Relaxed point defects in CaZnSi3O8 (P-1)

Each is one defect in a periodic cell, named by the atoms that it adds and removes. Nearby atoms may have rearranged, and its site needn't be the most stable one. Unless it was free, the lattice is the bulk crystal's, which may come from another functional.

One O vacancy (Ca12O95Si36Zn12), relaxed in r2SCAN:
155
Lattice="10.7989 7.2884 0.0121 21.6411 0.0179 0.0337 27.942 13.5952 -12.8242" pbc="T T T"
O 40.51 20.391 -12.754
O 33.409 14.178 -12.726
O 40.627 14.194 -12.696
O 47.857 14.201 -12.693
Ca 51.568 15.513 -12.66
Ca 37.07 15.419 -12.547
Ca 44.319 15.422 -12.514
O 35.013 15.963 -11.56
O 42.255 15.97 -11.552
O 49.58 15.856 -11.492
O 49.504 19.039 -11.47
Si 37.301 12.512 -11.398
Si 44.548 12.504 -11.39
Si 33.688 15.101 -11.394
Si 40.931 15.105 -11.357
Si 48.172 15.112 -11.364
O 51.887 17.507 -11.367
O 56.779 19.089 -11.442
O 37.434 17.424 -11.343
O 44.677 17.455 -11.337
O 42.335 19.156 -11.327
Si 30.075 12.544 -11.17
O 32.341 16.019 -11.228
O 39.594 16.009 -11.151
O 46.927 16.151 -11.223
O 39.738 18.661 -11.014
O 54.213 18.723 -10.921
O 46.914 18.813 -10.883
O 37.275 13.907 -10.599
O 44.47 13.886 -10.569
Si 38.876 17.373 -10.627
Si 46.122 17.439 -10.624
Si 53.317 17.426 -10.627
Zn 35.624 17.473 -10.463
Zn 42.853 17.484 -10.458
Zn 50.081 17.466 -10.473
O 33.787 14.033 -10.188
O 41.066 14.028 -10.159
O 48.153 14.021 -10.176
O 20.751 9.992 -9.07
O 27.947 10.015 -9.03
O 35.192 9.971 -9.038
Zn 29.73 13.72 -9.034
Zn 36.916 13.875 -8.728
Zn 44.111 13.859 -8.699
O 31.714 10.125 -8.597
O 24.461 10.152 -8.604
O 38.908 10.16 -8.622
Si 26.441 13.869 -8.601
Si 33.658 13.892 -8.582
Si 40.878 13.908 -8.555
O 32.84 12.541 -8.298
O 25.57 12.558 -8.28
O 40.041 12.561 -8.293
O 27.908 13.798 -7.953
O 32.92 15.233 -8.009
O 40.107 15.236 -8.012
O 47.388 15.244 -7.97
Si 20.784 8.877 -7.894
O 35.097 13.859 -7.86
O 30.252 15.289 -7.861
Si 28.027 8.934 -7.829
Si 35.275 8.915 -7.821
Si 24.41 11.537 -7.786
Si 31.663 11.53 -7.812
Si 38.869 11.547 -7.807
O 30.252 12.267 -7.753
O 42.302 13.88 -7.8
O 22.987 12.258 -7.717
O 37.453 12.284 -7.74
O 37.469 15.409 -7.64
O 44.729 15.373 -7.621
Ca 17.434 8.566 -6.801
Ca 24.608 8.627 -6.702
Ca 31.892 8.637 -6.641
O 21.008 9.789 -6.533
O 28.347 9.862 -6.51
O 35.559 9.86 -6.505
O 32.087 11.038 -6.274
O 39.279 11.037 -6.273
O 24.814 11.043 -6.242
Ca 28.575 12.272 -6.176
Ca 35.797 12.279 -6.102
Ca 42.989 12.285 -6.044
O 26.525 12.771 -5.16
O 22.95 5.491 -5.122
O 30.131 5.513 -5.134
O 22.925 8.62 -5.1
O 30.187 8.63 -5.055
O 37.407 8.62 -5.077
O 18.113 7.028 -5
Si 21.501 9.337 -5.001
Si 28.77 9.366 -4.973
Si 35.999 9.365 -4.973
Si 32.386 11.972 -4.959
Si 39.577 11.977 -4.956
O 25.313 7.066 -4.94
Si 25.159 11.987 -4.935
O 20.3 5.665 -4.806
O 27.483 5.672 -4.814
O 32.549 7.055 -4.823
O 13.088 5.696 -4.743
O 27.606 8.344 -4.483
O 20.365 8.326 -4.442
O 34.821 8.381 -4.431
Si 19.525 6.976 -4.228
Si 26.754 7.008 -4.221
O 21.486 10.736 -4.197
O 28.727 10.752 -4.158
O 35.982 10.771 -4.185
Zn 16.304 7.024 -4.106
Si 33.994 7.038 -4.105
Zn 23.489 7.059 -4.075
Zn 30.696 7.044 -4.044
O 32.43 10.891 -3.759
O 39.645 10.922 -3.738
O 25.216 10.962 -3.689
O 19.328 6.808 -2.635
O 26.614 6.857 -2.619
O 12.272 6.912 -2.518
Zn 24.765 3.484 -2.35
Zn 17.514 3.43 -2.31
Zn 10.359 3.48 -2.319
Si 7.081 3.467 -2.183
Si 21.473 3.467 -2.175
O 15.907 6.999 -2.241
O 30.305 6.999 -2.183
O 23.09 7.054 -2.212
Si 14.27 3.515 -2.102
O 6.316 2.079 -1.898
O 20.655 2.115 -1.885
O 13.389 2.196 -1.859
O 20.723 4.79 -1.588
O 27.91 4.769 -1.565
O 22.924 3.442 -1.464
O 8.522 3.479 -1.462
O 3.703 1.883 -1.396
O 15.713 3.409 -1.401
O 13.604 4.867 -1.448
Si 19.421 5.763 -1.41
Si 26.654 5.791 -1.408
Si 15.897 8.389 -1.437
Si 23.045 8.43 -1.38
Si 30.274 8.394 -1.384
O 18.063 1.844 -1.31
O 10.829 1.873 -1.305
Si 12.301 5.853 -1.284
O 18.072 4.95 -1.201
O 10.948 5.012 -1.213
O 25.274 5.011 -1.244
Ca 23.228 5.515 -0.283
Ca 8.884 5.48 -0.244
Ca 16.003 5.48 -0.232
O 19.752 6.706 -0.103
O 26.979 6.711 -0.084
